Relaxed structures from a DFT study of Al(Me-amd)(CH3) adsorbed on Ru(10-11)

They can include metastable forms and reference structures, such as a clean host or a free molecule. Learned potentials proposed many of the starting structures, and made any amorphous part.

A slab (AlC5H12N2Ru56), relaxed in rev-vdW-DF2 with the first 28 atoms held:
76
Lattice="9.7555 0 0 -4.8777 9.4871 0 0 0 25" pbc="T T F"
Ru 3.493 0 6
Ru 8.371 1.355 6
Ru 3.493 2.711 6
Ru -1.385 4.066 6
Ru 3.493 5.421 6
Ru -1.385 6.777 6
Ru 3.493 8.132 6
Ru 0.866 0 6.343
Ru 5.743 1.355 6.343
Ru 0.866 2.711 6.343
Ru 5.744 4.066 6.343
Ru 0.866 5.421 6.343
Ru 5.744 6.777 6.343
Ru 0.866 8.132 6.343
Ru 7.241 0 8.058
Ru 2.363 1.355 8.058
Ru 7.241 2.711 8.058
Ru 2.363 4.066 8.058
Ru -2.515 5.421 8.058
Ru 2.363 6.777 8.058
Ru -2.515 8.132 8.058
Ru 4.614 0 8.401
Ru -0.264 1.355 8.401
Ru 4.614 2.711 8.401
Ru -0.264 4.066 8.401
Ru 4.614 5.421 8.401
Ru -0.264 6.777 8.401
Ru 4.614 8.132 8.401
Ru 1.234 0.001 10.135
Ru 1.222 2.715 10.149
Ru 6.103 4.077 10.129
Ru 1.23 5.412 10.13
Ru 6.089 6.791 10.136
Ru 6.098 1.374 10.155
Ru 1.225 8.141 10.16
Ru 3.487 1.353 10.504
Ru 8.336 2.724 10.471
Ru 3.485 4.047 10.495
Ru -1.405 5.446 10.488
Ru 3.467 6.782 10.477
Ru -1.391 8.146 10.507
Ru 3.473 9.484 10.465
Ru 0.106 1.35 12.109
Ru 0.121 4.067 12.137
Ru 4.997 5.441 12.142
Ru 5.031 8.147 12.132
Ru 5.053 0.018 12.189
Ru 4.978 2.682 12.249
Ru 0.149 6.767 12.16
Ru 7.294 1.379 12.43
Ru 7.206 4.075 12.409
Ru 2.337 5.416 12.418
Ru -2.553 6.755 12.449
Ru 2.406 8.107 12.426
Ru 2.33 0.005 12.531
Ru 2.317 2.787 12.491
N 2.845 1.452 13.973
Al -0.954 8.125 14.138
C 4.286 1.654 14.161
N 4.929 0.365 14.314
H 6.933 1.096 14.645
C 6.187 0.356 15.05
H 1.01 1.17 14.968
H 1.769 8.843 14.985
H 4.028 3.586 15.096
C 2.04 1.452 15.218
C 4.622 2.676 15.248
H 5.679 2.968 15.21
H 2.031 2.448 15.688
H 2.451 0.719 15.935
H -1.649 6.425 15.951
C -1.052 7.348 15.956
H 6.034 0.609 16.113
H 4.409 2.27 16.255
H -0.038 7.088 16.304
H -1.495 8.045 16.686

A slab (AlC5H12N2Ru56), relaxed in rev-vdW-DF2 with the first 28 atoms held:
76
Lattice="9.7555 0 0 -4.8777 9.4871 0 0 0 25" pbc="T T F"
Ru 3.493 0 6
Ru 8.371 1.355 6
Ru 3.493 2.711 6
Ru -1.385 4.066 6
Ru 3.493 5.421 6
Ru -1.385 6.777 6
Ru 3.493 8.132 6
Ru 0.866 0 6.343
Ru 5.743 1.355 6.343
Ru 0.866 2.711 6.343
Ru 5.744 4.066 6.343
Ru 0.866 5.421 6.343
Ru 5.744 6.777 6.343
Ru 0.866 8.132 6.343
Ru 7.241 0 8.058
Ru 2.363 1.355 8.058
Ru 7.241 2.711 8.058
Ru 2.363 4.066 8.058
Ru -2.515 5.421 8.058
Ru 2.363 6.777 8.058
Ru -2.515 8.132 8.058
Ru 4.614 0 8.401
Ru -0.264 1.355 8.401
Ru 4.614 2.711 8.401
Ru -0.264 4.066 8.401
Ru 4.614 5.421 8.401
Ru -0.264 6.777 8.401
Ru 4.614 8.132 8.401
Ru 6.103 1.37 10.14
Ru 1.228 2.72 10.133
Ru 6.096 4.07 10.15
Ru 6.107 6.778 10.124
Ru 1.23 0.009 10.153
Ru 1.223 5.428 10.15
Ru 1.228 8.142 10.152
Ru 8.343 0.012 10.494
Ru 3.507 1.345 10.497
Ru -1.397 2.72 10.482
Ru 3.469 4.074 10.484
Ru -1.406 5.424 10.483
Ru 3.473 6.781 10.485
Ru -1.379 8.151 10.49
Ru 0.155 1.356 12.136
Ru 4.995 2.752 12.14
Ru 0.139 4.066 12.14
Ru 5.001 5.431 12.141
Ru 0.118 6.743 12.13
Ru 4.995 8.127 12.127
Ru 0.148 9.454 12.185
Ru 2.341 2.725 12.418
Ru 7.218 4.112 12.416
Ru 2.341 5.415 12.432
Ru -2.547 6.784 12.407
Ru -2.533 9.484 12.428
Ru 2.34 8.126 12.548
Ru 7.264 1.445 12.567
N 1.074 9.014 14.029
Al 4.166 9.259 14.226
C 6.315 0.867 14.431
N 7.671 1.088 14.669
H 0.239 7.191 14.694
H 4.283 1.405 14.894
C 0.441 8.199 15.087
H 5.446 2.712 15.176
H 7.56 3.161 15.216
C 5.297 1.627 15.251
H -0.601 2.395 15.369
H -0.513 8.64 15.418
C 8.076 2.23 15.504
H -4.038 7.98 15.837
H 1.127 8.111 15.95
C 4.995 8.8 15.964
H 5.371 1.341 16.318
H 0.657 0.177 16.389
H 7.87 2.008 16.565
H 4.239 8.482 16.703

A slab (AlC5H12N2Ru56), relaxed in rev-vdW-DF2 with the first 28 atoms held:
76
Lattice="9.7555 0 0 -4.8777 9.4871 0 0 0 25" pbc="T T F"
Ru 3.493 0 6
Ru 8.371 1.355 6
Ru 3.493 2.711 6
Ru -1.385 4.066 6
Ru 3.493 5.421 6
Ru -1.385 6.777 6
Ru 3.493 8.132 6
Ru 0.866 0 6.343
Ru 5.743 1.355 6.343
Ru 0.866 2.711 6.343
Ru 5.744 4.066 6.343
Ru 0.866 5.421 6.343
Ru 5.744 6.777 6.343
Ru 0.866 8.132 6.343
Ru 7.241 0 8.058
Ru 2.363 1.355 8.058
Ru 7.241 2.711 8.058
Ru 2.363 4.066 8.058
Ru -2.515 5.421 8.058
Ru 2.363 6.777 8.058
Ru -2.515 8.132 8.058
Ru 4.614 0 8.401
Ru -0.264 1.355 8.401
Ru 4.614 2.711 8.401
Ru -0.264 4.066 8.401
Ru 4.614 5.421 8.401
Ru -0.264 6.777 8.401
Ru 4.614 8.132 8.401
Ru 6.104 1.349 10.136
Ru 1.222 2.725 10.149
Ru 1.231 5.43 10.136
Ru 1.221 8.138 10.149
Ru 1.215 0.008 10.152
Ru 6.12 4.075 10.174
Ru 6.114 6.784 10.177
Ru 8.355 0.022 10.495
Ru 3.46 1.348 10.469
Ru 8.349 2.714 10.489
Ru 3.508 4.098 10.486
Ru -1.401 5.426 10.461
Ru 3.5 6.78 10.493
Ru -1.413 8.142 10.488
Ru 4.961 2.685 12.11
Ru 0.147 4.068 12.123
Ru 0.142 6.796 12.121
Ru 5.003 8.177 12.142
Ru 0.127 9.48 12.141
Ru 0.122 1.375 12.154
Ru 4.975 5.441 12.214
Ru 2.341 0.038 12.425
Ru 7.213 1.343 12.43
Ru 2.339 2.72 12.429
Ru 2.32 5.431 12.407
Ru 2.338 8.142 12.418
Ru 7.29 4.024 12.528
Ru -2.486 6.817 12.562
N -2.222 5.428 14.117
Al 5.44 3.603 14.34
N 5.176 5.566 14.344
C 6.435 6.246 14.476
H -0.29 4.738 14.577
H 3.813 7.154 14.8
H 3.149 5.503 14.875
C -1.083 5.341 15.044
C 4.044 6.114 15.097
H -0.664 6.331 15.281
H -2.215 7.782 15.512
H -3.967 7.994 15.55
C -3.167 7.245 15.597
H -1.406 4.84 15.975
C 5.388 2.966 16.202
H 4.228 6.068 16.185
H 5.677 1.906 16.259
H 4.372 3.059 16.62
H -3.207 6.75 16.587
H 6.069 3.544 16.849

A slab (AlC5H12N2Ru56), relaxed in rev-vdW-DF2 with the first 28 atoms held:
76
Lattice="9.7555 0 0 -4.8777 9.4871 0 0 0 25" pbc="T T F"
Ru 3.493 0 6
Ru 8.371 1.355 6
Ru 3.493 2.711 6
Ru -1.385 4.066 6
Ru 3.493 5.421 6
Ru -1.385 6.777 6
Ru 3.493 8.132 6
Ru 0.866 0 6.343
Ru 5.743 1.355 6.343
Ru 0.866 2.711 6.343
Ru 5.744 4.066 6.343
Ru 0.866 5.421 6.343
Ru 5.744 6.777 6.343
Ru 0.866 8.132 6.343
Ru 7.241 0 8.058
Ru 2.363 1.355 8.058
Ru 7.241 2.711 8.058
Ru 2.363 4.066 8.058
Ru -2.515 5.421 8.058
Ru 2.363 6.777 8.058
Ru -2.515 8.132 8.058
Ru 4.614 0 8.401
Ru -0.264 1.355 8.401
Ru 4.614 2.711 8.401
Ru -0.264 4.066 8.401
Ru 4.614 5.421 8.401
Ru -0.264 6.777 8.401
Ru 4.614 8.132 8.401
Ru 1.218 0.014 10.144
Ru 1.211 2.724 10.117
Ru 1.209 5.422 10.114
Ru 1.216 8.131 10.144
Ru 6.1 1.362 10.151
Ru 6.111 4.072 10.171
Ru 6.099 6.785 10.15
Ru 8.347 0.005 10.486
Ru 3.49 1.385 10.496
Ru 8.347 2.705 10.471
Ru 3.516 4.071 10.522
Ru -1.412 5.434 10.472
Ru 3.492 6.756 10.498
Ru -1.41 8.137 10.486
Ru 0.128 1.372 12.139
Ru 0.11 4.071 12.132
Ru 0.127 6.769 12.135
Ru 4.996 8.17 12.135
Ru 0.123 9.461 12.132
Ru 5.024 2.675 12.222
Ru 5.023 5.465 12.223
Ru 2.333 0.027 12.417
Ru 7.258 1.288 12.426
Ru 2.295 2.708 12.431
Ru 2.295 5.438 12.427
Ru -2.501 6.856 12.425
Ru 2.333 8.114 12.419
Ru 7.274 4.07 12.497
N 5.325 2.93 14.303
Al 3.701 4.07 14.298
N 5.323 5.209 14.306
C 6.257 4.071 14.375
H 6.566 1.279 14.888
H -3.182 6.859 14.869
H 4.806 1.018 14.969
H 4.814 7.127 14.964
C 5.596 1.764 15.136
C 5.603 6.379 15.129
H 7.905 3.186 15.458
C 7.257 4.07 15.515
H -1.849 4.954 15.458
C 2.737 4.061 16.027
H 2.104 3.164 16.115
H 2.077 4.938 16.11
H 5.615 2.039 16.205
H 5.632 6.111 16.2
H 6.75 4.071 16.5
H 3.443 4.074 16.875

A slab (AlC5H12N2Ru56), relaxed in rev-vdW-DF2 with the first 28 atoms held:
76
Lattice="9.7555 0 0 -4.8777 9.4871 0 0 0 25" pbc="T T F"
Ru 3.493 0 6
Ru 8.371 1.355 6
Ru 3.493 2.711 6
Ru -1.385 4.066 6
Ru 3.493 5.421 6
Ru -1.385 6.777 6
Ru 3.493 8.132 6
Ru 0.866 0 6.343
Ru 5.743 1.355 6.343
Ru 0.866 2.711 6.343
Ru 5.744 4.066 6.343
Ru 0.866 5.421 6.343
Ru 5.744 6.777 6.343
Ru 0.866 8.132 6.343
Ru 7.241 0 8.058
Ru 2.363 1.355 8.058
Ru 7.241 2.711 8.058
Ru 2.363 4.066 8.058
Ru -2.515 5.421 8.058
Ru 2.363 6.777 8.058
Ru -2.515 8.132 8.058
Ru 4.614 0 8.401
Ru -0.264 1.355 8.401
Ru 4.614 2.711 8.401
Ru -0.264 4.066 8.401
Ru 4.614 5.421 8.401
Ru -0.264 6.777 8.401
Ru 4.614 8.132 8.401
Ru 1.222 0.015 10.141
Ru 6.11 1.359 10.136
Ru 1.219 2.725 10.143
Ru 6.105 4.067 10.142
Ru 1.207 5.428 10.109
Ru 1.211 8.133 10.135
Ru 6.094 6.775 10.159
Ru 3.482 1.389 10.493
Ru 8.358 2.703 10.473
Ru 3.463 4.083 10.515
Ru -1.414 5.434 10.474
Ru 3.479 6.764 10.52
Ru -1.406 8.139 10.478
Ru 3.476 9.479 10.491
Ru 4.993 0.012 12.134
Ru 0.159 1.372 12.141
Ru 0.127 4.068 12.126
Ru 0.13 6.793 12.139
Ru 5.024 2.73 12.187
Ru 5.024 8.136 12.167
Ru 5.031 5.39 12.272
Ru 7.238 1.346 12.418
Ru 7.311 4.064 12.436
Ru -2.502 6.793 12.428
Ru -2.54 9.481 12.422
Ru 2.372 2.706 12.526
Ru 2.31 5.436 12.464
Ru 2.317 8.195 12.45
N 4.709 3.958 13.848
C 3.305 3.818 14.245
Al 3.829 6.772 14.157
N 2.746 5.114 14.52
H 6.666 4.207 14.646
C 5.65 3.911 14.984
H 3.626 1.847 15.09
H 0.788 4.502 15.115
C 3.05 2.755 15.314
H 1.987 2.479 15.362
H 5.716 2.9 15.416
C 1.597 5.187 15.429
H 1.193 6.208 15.401
H 5.35 4.633 15.767
H 4.628 8.583 15.802
C 4.177 7.587 15.926
H 3.343 3.127 16.315
H 1.9 4.951 16.463
H 4.87 6.969 16.521
H 3.244 7.699 16.502
